Relaxed point defects in HfSi5N8 (Pnma)

Each is one defect in a periodic cell, named by the atoms that it adds and removes. Nearby atoms may have rearranged, and its site needn't be the most stable one. Unless it was free, the lattice is the bulk crystal's, which may come from another functional.

Si in place of one N atom (Hf16N127Si81, charge +3), loosely relaxed in r2SCAN:
224
Lattice="7.7429 -5.9311 0 7.7429 5.9311 0 0 0 27.0735" pbc="T T T"
Si 9.88 -2.217 0.603
Si 2.136 0.745 0.605
Si 9.875 0.741 0.605
Si 9.881 3.705 0.604
N 5.802 -3.72 1.048
N 13.508 -0.742 1.028
N 2.94 -0.738 1.125
N 5.814 -0.741 1.059
N 10.68 -0.736 1.131
N 2.939 2.23 1.119
N 5.805 2.243 1.057
N 10.685 2.22 1.118
N 8.266 -5.198 1.31
N 8.271 -2.22 1.289
N 8.269 0.745 1.302
N 8.27 3.704 1.295
Si 7.382 5.173 1.621
Si 7.419 -3.697 1.661
Si 7.429 -0.738 1.699
Si 7.419 2.222 1.693
Si 4.403 -0.736 2.034
Si 4.396 2.245 2.044
Si 12.14 2.213 2.041
Si 12.131 -0.74 2.069
N 4.372 -2.234 2.982
N 12.095 -2.223 3.042
N 12.125 0.748 3.043
N 4.385 0.762 2.988
N 7.261 -3.688 3.424
N 7.098 5.148 3.359
N 7.299 -0.742 3.456
N 7.26 2.221 3.453
Si 7.241 -5.216 4.209
Si 7.242 3.713 4.339
Si 7.29 -2.219 4.381
Si 7.285 0.743 4.371
Si 4.281 -2.232 4.66
Si 12.043 -2.221 4.747
Si 12.089 0.748 4.748
Si 4.311 0.786 4.67
N 3.426 -0.706 5.113
Si 1.544 -0.338 5.135
N 8.687 3.974 5.307
N 5.856 -2.148 5.418
N 11.417 -0.724 5.409
N 5.869 0.703 5.435
N 3.58 2.215 5.389
N 11.389 2.235 5.404
N 8.551 0.793 5.525
N 13.763 0.77 5.463
N 5.917 3.66 5.476
N 8.545 -2.299 5.55
Hf 9.562 -0.725 6.43
Hf 9.488 2.338 6.399
Hf 9.524 -3.773 6.546
Hf 5.956 -0.739 7.027
Hf 5.642 -3.684 7.065
Hf 13.48 -0.741 7.122
Hf 5.648 2.22 7.09
Hf 2.869 -0.648 7.245
N 4.643 -2.086 7.925
N 4.604 0.624 7.937
N 9.854 -2.26 8.048
N 9.845 0.791 8.028
N 7.536 -3.71 8.091
N 12.525 -2.234 8.077
N 12.526 0.767 8.055
N 7.535 2.246 8.09
N 7.632 -0.732 8.167
N 9.812 3.671 8.198
N 7.494 5.21 8.216
N 2.062 0.852 8.315
Si 8.253 -2.244 8.796
Si 8.268 0.787 8.784
Si 8.168 3.736 8.819
Si 8.147 -5.19 8.858
Si 11.208 0.741 9.134
Si 11.223 -2.196 9.165
Si 3.514 -2.275 9.258
Si 3.523 0.818 9.325
N 3.498 -0.74 10.122
N 11.153 -0.723 10.078
N 11.241 2.194 10.114
N 3.521 2.292 10.151
N 8.257 -2.233 10.493
N 8.257 0.765 10.485
N 8.23 3.716 10.52
N 8.204 -5.178 10.551
Si 8.266 -3.699 11.493
Si 8.275 -0.73 11.452
Si 8.269 2.235 11.475
Si 8.255 5.195 11.491
Si 11.301 -0.728 11.842
Si 3.558 -0.739 11.898
Si 11.311 2.216 11.878
Si 3.57 2.256 11.91
N 4.402 -2.224 12.267
N 12.148 -2.193 12.279
N 12.15 0.74 12.262
N 4.4 0.753 12.268
N 6.819 -3.693 12.428
N 6.823 -0.733 12.394
N 6.82 2.232 12.416
N 6.82 5.196 12.439
N 9.679 -3.697 12.479
N 1.93 -0.737 12.475
N 9.677 -0.735 12.457
N 9.681 2.228 12.466
Si 6.02 -2.213 12.939
Si 6.023 0.748 12.935
Si 13.758 0.748 12.945
Si 6.018 3.718 12.948
Si 9.488 -3.703 14.224
Si 1.744 -0.738 14.222
Si 9.49 -0.738 14.206
Si 9.49 2.227 14.213
N 5.825 -2.211 14.641
N 5.828 0.743 14.638
N 13.564 0.749 14.647
N 5.824 3.708 14.649
N 8.668 -5.186 14.681
N 8.669 -2.219 14.673
N 8.669 0.745 14.668
N 8.669 3.709 14.676
N 3.376 -0.738 14.813
N 11.112 -0.738 14.821
N 3.378 2.227 14.814
N 11.118 2.227 14.815
Si 4.203 -2.221 15.301
Si 11.944 -2.219 15.303
Si 4.206 0.744 15.3
Si 11.942 0.743 15.303
Si 7.226 -5.186 15.679
Si 7.23 -2.219 15.676
Si 7.232 0.744 15.675
Si 7.23 3.708 15.68
N 7.262 -3.702 16.601
N 7.265 -0.737 16.602
N 7.266 2.225 16.602
N 7.263 5.192 16.603
N 4.319 -2.223 17.005
N 12.06 -2.222 17.007
N 4.321 0.742 17.004
N 12.061 0.742 17.007
Si 4.271 -0.741 17.961
Si 12.012 -0.741 17.962
Si 4.271 2.225 17.958
Si 12.014 2.225 17.959
Si 7.248 -3.705 18.333
Si 7.248 -0.74 18.333
Si 7.249 2.224 18.333
Si 7.247 5.19 18.334
N 7.907 -5.189 18.961
N 5.647 -3.707 19.001
N 7.907 -2.223 18.961
N 2.938 -0.742 18.992
N 5.647 -0.741 19.003
N 10.681 -0.742 18.995
N 13.39 -0.742 19.004
N 7.907 0.741 18.962
N 2.939 2.222 18.99
N 5.647 2.224 19
N 10.682 2.224 18.99
N 7.907 3.708 18.961
Hf 9.752 -2.23 19.969
Hf 2.009 0.744 19.969
Hf 9.752 0.746 19.969
Hf 9.752 3.703 19.969
Hf 5.881 -2.228 20.64
Hf 5.881 0.746 20.639
Hf 13.623 0.744 20.64
Hf 5.88 3.701 20.64
N 6.809 -3.708 21.62
N 9.518 -3.71 21.609
N 1.775 -0.743 21.607
N 6.808 -0.741 21.618
N 9.517 -0.743 21.604
N 6.809 2.224 21.621
N 9.517 2.224 21.608
N 6.808 5.189 21.617
N 4.036 -2.224 21.652
N 11.778 -2.226 21.652
N 4.037 0.739 21.651
N 11.778 0.741 21.652
Si 3.375 -0.742 22.278
Si 11.116 -0.743 22.275
Si 3.375 2.221 22.276
Si 11.117 2.224 22.276
Si 8.142 -3.708 22.649
Si 8.142 -0.742 22.646
Si 8.142 2.224 22.65
Si 8.141 5.189 22.647
N 8.188 -5.192 23.604
N 8.192 -2.225 23.603
N 8.193 0.74 23.602
N 8.19 3.708 23.604
N 3.384 -0.741 24.01
N 11.119 -0.742 24.006
N 3.378 2.22 24.008
N 11.12 2.227 24.007
Si 3.352 -2.223 24.934
Si 11.089 -2.227 24.928
Si 3.353 0.741 24.937
Si 11.086 0.743 24.928
Si 8.073 -5.19 25.307
Si 8.074 -2.223 25.306
Si 8.072 0.741 25.305
Si 8.073 3.705 25.308
N 7.249 -3.708 25.795
N 7.246 -0.742 25.786
N 7.246 2.223 25.789
N 7.245 5.189 25.801
N 4.797 -2.224 25.93
N 12.537 -2.229 25.912
N 4.797 0.741 25.935
N 12.537 0.744 25.908
N 9.691 -2.221 25.972
N 1.946 0.742 25.975
N 9.688 0.741 25.973
N 9.692 3.709 25.974
Si 5.616 -3.71 26.378
Si 5.623 -0.742 26.388
Si 13.342 -0.742 26.365
Si 5.619 2.226 26.386

Si in place of one N atom (Hf16N127Si81, charge -1), loosely relaxed in r2SCAN:
224
Lattice="7.7429 -5.9311 0 7.7429 5.9311 0 0 0 27.0735" pbc="T T T"
Si 9.834 -2.229 0.653
Si 2.081 0.741 0.663
Si 9.833 0.741 0.65
Si 9.834 3.711 0.653
N 5.725 -3.71 1.049
N 13.467 -0.743 1.048
N 2.913 -0.736 1.145
N 5.753 -0.745 1.092
N 10.646 -0.743 1.143
N 2.913 2.219 1.145
N 5.752 2.224 1.091
N 10.646 2.227 1.143
N 8.18 -5.19 1.259
N 8.204 -2.225 1.262
N 8.207 0.742 1.265
N 8.204 3.708 1.261
Si 7.338 -3.695 1.708
Si 7.379 -0.74 1.745
Si 7.379 2.223 1.744
Si 7.338 5.178 1.706
Si 4.359 -0.738 2.149
Si 12.099 -0.746 2.131
Si 4.359 2.221 2.149
Si 12.099 2.229 2.132
N 4.328 -2.22 3.084
N 12.072 -2.227 3.084
N 4.396 0.742 3.099
N 12.073 0.742 3.07
N 7.073 -3.651 3.392
N 7.069 5.136 3.388
N 7.286 -0.735 3.454
N 7.284 2.221 3.453
Si 7.275 -5.191 4.301
Si 7.356 -2.231 4.391
Si 7.365 0.744 4.413
Si 1.712 0.764 4.353
Si 7.354 3.718 4.387
Si 4.443 -2.25 4.82
Si 12.188 -2.192 4.818
Si 12.143 0.744 4.807
Si 4.364 0.742 4.859
N 8.701 -2.213 5.414
N 8.723 0.749 5.415
N 8.704 3.709 5.404
N 6.037 -2.255 5.49
N 11.506 -0.728 5.454
N 6.016 0.743 5.482
N 13.762 0.745 5.483
N 11.505 2.217 5.453
N 6.039 3.746 5.49
N 3.9 -0.804 5.577
N 3.907 2.292 5.576
Hf 9.721 -3.688 6.371
Hf 1.962 -0.743 6.364
Hf 9.617 -0.749 6.423
Hf 9.618 2.246 6.421
Hf 5.783 -3.704 7.127
Hf 5.763 -0.742 7.104
Hf 13.523 -0.735 7.127
Hf 5.764 2.232 7.102
N 2.151 0.75 8.043
N 7.637 -3.703 8.101
N 4.886 -2.229 8.143
N 9.903 -2.204 8.074
N 7.643 -0.735 8.099
N 4.871 0.746 8.122
N 12.604 0.747 8.12
N 9.89 0.751 8.067
N 7.644 2.235 8.098
N 4.884 3.719 8.142
N 9.905 3.706 8.069
N 7.638 5.203 8.097
Si 8.309 -5.181 8.723
Si 8.302 -2.218 8.73
Si 8.292 0.75 8.735
Si 8.304 3.718 8.728
Si 3.518 -2.22 9.127
Si 11.261 -2.214 9.128
Si 3.506 0.748 9.113
Si 11.25 0.749 9.123
N 3.443 -0.733 10.078
N 11.188 -0.731 10.085
N 3.442 2.229 10.079
N 11.187 2.228 10.085
N 8.263 -5.184 10.465
N 8.257 -2.22 10.469
N 8.255 0.748 10.472
N 8.258 3.716 10.468
Si 8.286 -3.702 11.405
Si 8.285 -0.736 11.407
Si 8.285 2.232 11.406
Si 8.287 5.198 11.405
Si 3.567 -0.734 11.787
Si 11.309 -0.735 11.792
Si 3.567 2.229 11.787
Si 11.309 2.23 11.792
N 4.401 -2.217 12.256
N 12.144 -2.219 12.257
N 4.401 0.748 12.257
N 12.144 0.748 12.262
N 6.842 -3.702 12.402
N 9.686 -3.704 12.447
N 1.944 -0.737 12.447
N 6.842 -0.736 12.403
N 9.685 -0.738 12.449
N 6.841 2.231 12.402
N 9.685 2.229 12.448
N 6.843 5.196 12.402
Si 6.023 -2.219 12.888
Si 6.023 0.747 12.888
Si 13.766 0.747 12.889
Si 6.023 3.713 12.888
Si 9.497 -3.707 14.165
Si 1.754 -0.741 14.165
Si 9.496 -0.741 14.166
Si 9.496 2.225 14.166
N 5.832 -2.223 14.62
N 5.832 0.744 14.62
N 13.576 0.744 14.622
N 5.832 3.71 14.62
N 8.683 -5.19 14.67
N 8.682 -2.224 14.67
N 8.682 0.742 14.671
N 8.682 3.707 14.67
N 3.37 -0.742 14.824
N 11.112 -0.742 14.824
N 3.37 2.224 14.823
N 11.112 2.224 14.824
Si 4.208 -2.225 15.265
Si 11.951 -2.225 15.265
Si 4.208 0.741 15.265
Si 11.951 0.741 15.265
Si 7.237 -5.19 15.643
Si 7.236 -2.225 15.642
Si 7.236 0.741 15.642
Si 7.236 3.707 15.642
N 7.264 -3.708 16.592
N 7.263 -0.742 16.591
N 7.263 2.224 16.591
N 7.263 5.189 16.592
N 4.324 -2.227 16.992
N 12.067 -2.227 16.992
N 4.325 0.737 16.991
N 12.067 0.737 16.992
Si 4.27 -0.745 17.938
Si 12.013 -0.746 17.938
Si 4.27 2.22 17.937
Si 12.013 2.22 17.937
Si 7.244 -3.711 18.316
Si 7.243 -0.745 18.315
Si 7.244 2.221 18.315
Si 7.243 5.186 18.315
N 7.904 -5.194 18.958
N 5.643 -3.712 18.996
N 7.904 -2.227 18.958
N 2.94 -0.747 18.988
N 5.643 -0.746 18.997
N 10.683 -0.748 18.988
N 13.386 -0.746 18.997
N 7.903 0.737 18.957
N 2.941 2.217 18.986
N 5.643 2.22 18.995
N 10.684 2.218 18.986
N 7.904 3.704 18.958
Hf 9.751 -2.233 19.969
Hf 2.008 0.738 19.969
Hf 9.749 0.739 19.967
Hf 9.75 3.699 19.969
Hf 5.864 -2.232 20.639
Hf 5.865 0.739 20.637
Hf 13.608 0.738 20.639
Hf 5.864 3.698 20.638
N 6.793 -3.713 21.62
N 9.497 -3.714 21.605
N 1.754 -0.749 21.603
N 6.792 -0.747 21.617
N 9.496 -0.748 21.601
N 6.793 2.218 21.619
N 9.496 2.217 21.604
N 6.792 5.183 21.618
N 4.016 -2.23 21.656
N 11.759 -2.232 21.656
N 4.017 0.734 21.655
N 11.759 0.734 21.657
Si 3.35 -0.747 22.298
Si 11.092 -0.749 22.295
Si 3.351 2.216 22.298
Si 11.092 2.218 22.295
Si 8.124 -3.713 22.667
Si 8.123 -0.748 22.665
Si 8.123 2.217 22.667
Si 8.123 5.183 22.666
N 8.172 -5.197 23.611
N 8.17 -2.229 23.611
N 8.168 0.734 23.612
N 8.17 3.7 23.611
N 11.074 -0.751 24.014
N 3.336 -0.743 24.018
N 3.336 2.214 24.018
N 11.074 2.222 24.014
Si 3.302 -2.227 24.965
Si 11.045 -2.234 24.965
Si 3.306 0.735 24.975
Si 11.039 0.736 24.958
Si 8.026 -5.195 25.338
Si 8.025 -2.229 25.338
Si 8.022 0.736 25.34
Si 8.025 3.701 25.338
N 7.178 -3.713 25.765
N 7.179 -0.748 25.774
N 7.179 2.219 25.774
N 7.178 5.184 25.764
N 4.751 -2.225 25.925
N 12.493 -2.235 25.924
N 4.752 0.735 25.943
N 12.492 0.736 25.906
N 9.646 -2.231 25.991
N 1.901 0.738 25.997
N 9.645 0.739 25.989
N 9.646 3.707 25.991
Si 5.555 -3.713 26.413
Si 5.564 -0.747 26.445
Si 13.297 -0.746 26.411
Si 5.564 2.219 26.445

Si in place of one N atom (Hf16N127Si81, charge +2, atomic moments summing to 0.5 μB), loosely relaxed in r2SCAN:
224
Lattice="7.7429 -5.9311 0 7.7429 5.9311 0 0 0 27.0735" pbc="T T T"
Si 9.875 -2.214 0.614
Si 9.872 0.748 0.615
Si 2.131 0.752 0.619
Si 9.874 3.716 0.618
N 5.797 -3.717 1.052
N 2.943 -0.731 1.126
N 5.811 -0.738 1.062
N 10.68 -0.733 1.13
N 13.516 -0.734 1.051
N 2.943 2.236 1.122
N 5.809 2.246 1.069
N 10.682 2.229 1.117
N 8.259 -5.183 1.301
N 8.262 -2.214 1.289
N 8.263 0.758 1.299
N 8.264 3.725 1.304
Si 7.412 -3.693 1.686
Si 7.426 -0.728 1.707
Si 7.423 2.241 1.718
Si 7.388 5.199 1.675
Si 4.403 -0.733 2.052
Si 12.128 -0.736 2.085
Si 4.398 2.247 2.061
Si 12.136 2.216 2.054
N 4.379 -2.233 2.991
N 12.103 -2.22 3.048
N 4.398 0.764 2.997
N 12.1 0.751 3.043
N 7.245 -3.678 3.429
N 7.136 5.197 3.408
N 7.3 -0.724 3.451
N 7.295 2.25 3.47
Si 7.267 -5.163 4.329
Si 7.316 -2.21 4.373
Si 7.322 0.757 4.381
Si 7.302 3.751 4.373
Si 4.335 -2.245 4.68
Si 4.348 0.777 4.689
Si 12.08 -2.226 4.761
Si 12.068 0.746 4.753
Si 1.624 -0.262 5.022
N 3.579 -0.739 5.174
N 8.769 4.022 5.314
N 5.909 -2.179 5.431
N 11.423 -0.739 5.403
N 5.92 0.713 5.44
N 3.654 2.219 5.414
N 11.388 2.241 5.402
N 8.589 -2.277 5.497
N 8.6 0.783 5.509
N 13.691 0.774 5.475
N 5.96 3.678 5.487
Hf 9.47 -3.854 6.431
Hf 9.59 -0.76 6.431
Hf 9.498 2.338 6.385
Hf 5.927 -0.745 7.018
Hf 5.631 -3.694 7.077
Hf 13.473 -0.739 7.121
Hf 5.61 2.219 7.081
Hf 2.832 -0.676 7.189
N 4.622 -2.1 7.924
N 4.576 0.613 7.921
N 9.83 -2.28 8.032
N 9.832 0.786 8.032
N 7.508 -3.713 8.104
N 12.51 -2.227 8.076
N 12.514 0.757 8.07
N 7.509 2.236 8.091
N 7.605 -0.74 8.162
N 9.793 3.655 8.201
N 7.479 5.199 8.226
N 2.037 0.834 8.274
Si 8.137 -5.193 8.839
Si 8.246 -2.254 8.773
Si 8.252 0.778 8.766
Si 8.152 3.722 8.81
Si 11.191 -2.208 9.137
Si 11.19 0.734 9.129
Si 3.492 -2.277 9.242
Si 3.489 0.807 9.284
N 3.478 -0.742 10.116
N 11.131 -0.736 10.072
N 11.226 2.192 10.113
N 3.5 2.275 10.132
N 8.205 -5.182 10.541
N 8.251 -2.236 10.484
N 8.248 0.759 10.479
N 8.221 3.707 10.519
Si 8.272 -0.736 11.437
Si 8.265 -3.701 11.476
Si 8.266 2.227 11.464
Si 8.254 5.19 11.476
Si 11.295 -0.737 11.822
Si 3.554 -0.742 11.876
Si 3.567 2.247 11.88
Si 11.307 2.213 11.863
N 4.398 -2.227 12.267
N 12.144 -2.203 12.27
N 4.397 0.748 12.267
N 12.145 0.733 12.258
N 6.819 -3.698 12.426
N 6.823 -0.738 12.397
N 6.82 2.226 12.419
N 6.821 5.191 12.437
N 9.678 -3.7 12.472
N 1.928 -0.741 12.471
N 9.673 -0.739 12.453
N 9.678 2.222 12.464
Si 6.017 -2.218 12.93
Si 6.019 0.743 12.927
Si 13.756 0.743 12.934
Si 6.014 3.713 12.937
Si 9.489 -3.705 14.211
Si 1.744 -0.74 14.211
Si 9.49 -0.74 14.195
Si 9.49 2.225 14.204
N 5.825 -2.214 14.638
N 5.827 0.74 14.637
N 13.564 0.747 14.642
N 5.823 3.706 14.645
N 8.671 -5.188 14.679
N 8.671 -2.221 14.673
N 8.671 0.742 14.67
N 8.671 3.707 14.677
N 3.372 -0.74 14.819
N 11.11 -0.74 14.823
N 3.374 2.225 14.819
N 11.115 2.226 14.818
Si 4.203 -2.223 15.295
Si 11.943 -2.221 15.297
Si 4.205 0.742 15.295
Si 11.942 0.742 15.297
Si 7.227 -5.188 15.672
Si 7.231 -2.221 15.669
Si 7.233 0.742 15.668
Si 7.229 3.707 15.672
N 7.262 -3.704 16.6
N 7.265 -0.739 16.601
N 7.264 2.223 16.601
N 7.262 5.191 16.601
N 4.321 -2.224 17.003
N 12.062 -2.223 17.006
N 4.322 0.741 17.003
N 12.063 0.741 17.006
Si 4.272 -0.741 17.957
Si 12.014 -0.741 17.958
Si 4.272 2.224 17.956
Si 12.015 2.224 17.956
Si 7.248 -3.706 18.33
Si 7.249 -0.741 18.33
Si 7.249 2.224 18.331
Si 7.247 5.19 18.33
N 7.908 -5.19 18.962
N 5.648 -3.707 19.002
N 7.908 -2.224 18.962
N 2.94 -0.742 18.992
N 5.648 -0.741 19.003
N 10.683 -0.742 18.994
N 13.39 -0.742 19.003
N 7.908 0.741 18.963
N 2.941 2.223 18.991
N 5.648 2.224 19.001
N 10.684 2.224 18.991
N 7.908 3.707 18.962
Hf 9.754 -2.228 19.971
Hf 2.011 0.743 19.97
Hf 9.754 0.745 19.97
Hf 9.754 3.705 19.97
Hf 5.879 -2.226 20.642
Hf 5.88 0.744 20.641
Hf 13.622 0.742 20.642
Hf 5.879 3.703 20.641
N 6.809 -3.707 21.62
N 9.517 -3.709 21.608
N 1.774 -0.742 21.607
N 6.808 -0.741 21.619
N 9.516 -0.742 21.605
N 6.809 2.224 21.621
N 9.516 2.224 21.608
N 6.808 5.189 21.619
N 4.034 -2.224 21.654
N 11.776 -2.225 21.653
N 4.035 0.741 21.653
N 11.776 0.742 21.654
Si 3.373 -0.741 22.285
Si 11.114 -0.742 22.283
Si 3.373 2.223 22.284
Si 11.115 2.225 22.284
Si 8.141 -3.707 22.655
Si 8.141 -0.741 22.652
Si 8.141 2.225 22.655
Si 8.141 5.19 22.653
N 8.191 -5.191 23.607
N 8.192 -2.224 23.604
N 8.192 0.742 23.604
N 8.191 3.709 23.607
N 3.378 -0.738 24.015
N 11.117 -0.741 24.011
N 3.377 2.223 24.013
N 11.116 2.228 24.012
Si 3.346 -2.221 24.946
Si 11.088 -2.224 24.942
Si 3.349 0.744 24.948
Si 11.084 0.743 24.941
Si 8.068 -5.188 25.315
Si 8.069 -2.222 25.312
Si 8.067 0.744 25.313
Si 8.066 3.71 25.315
N 7.238 -3.705 25.784
N 7.238 -0.739 25.781
N 7.237 2.226 25.784
N 7.234 5.192 25.791
N 4.793 -2.221 25.931
N 12.534 -2.225 25.926
N 4.795 0.744 25.938
N 12.533 0.745 25.918
N 9.686 -2.219 25.977
N 1.943 0.746 25.981
N 9.684 0.743 25.977
N 9.684 3.714 25.98
Si 5.611 -3.707 26.391
Si 5.617 -0.74 26.399
Si 13.343 -0.739 26.391
Si 5.617 2.229 26.404
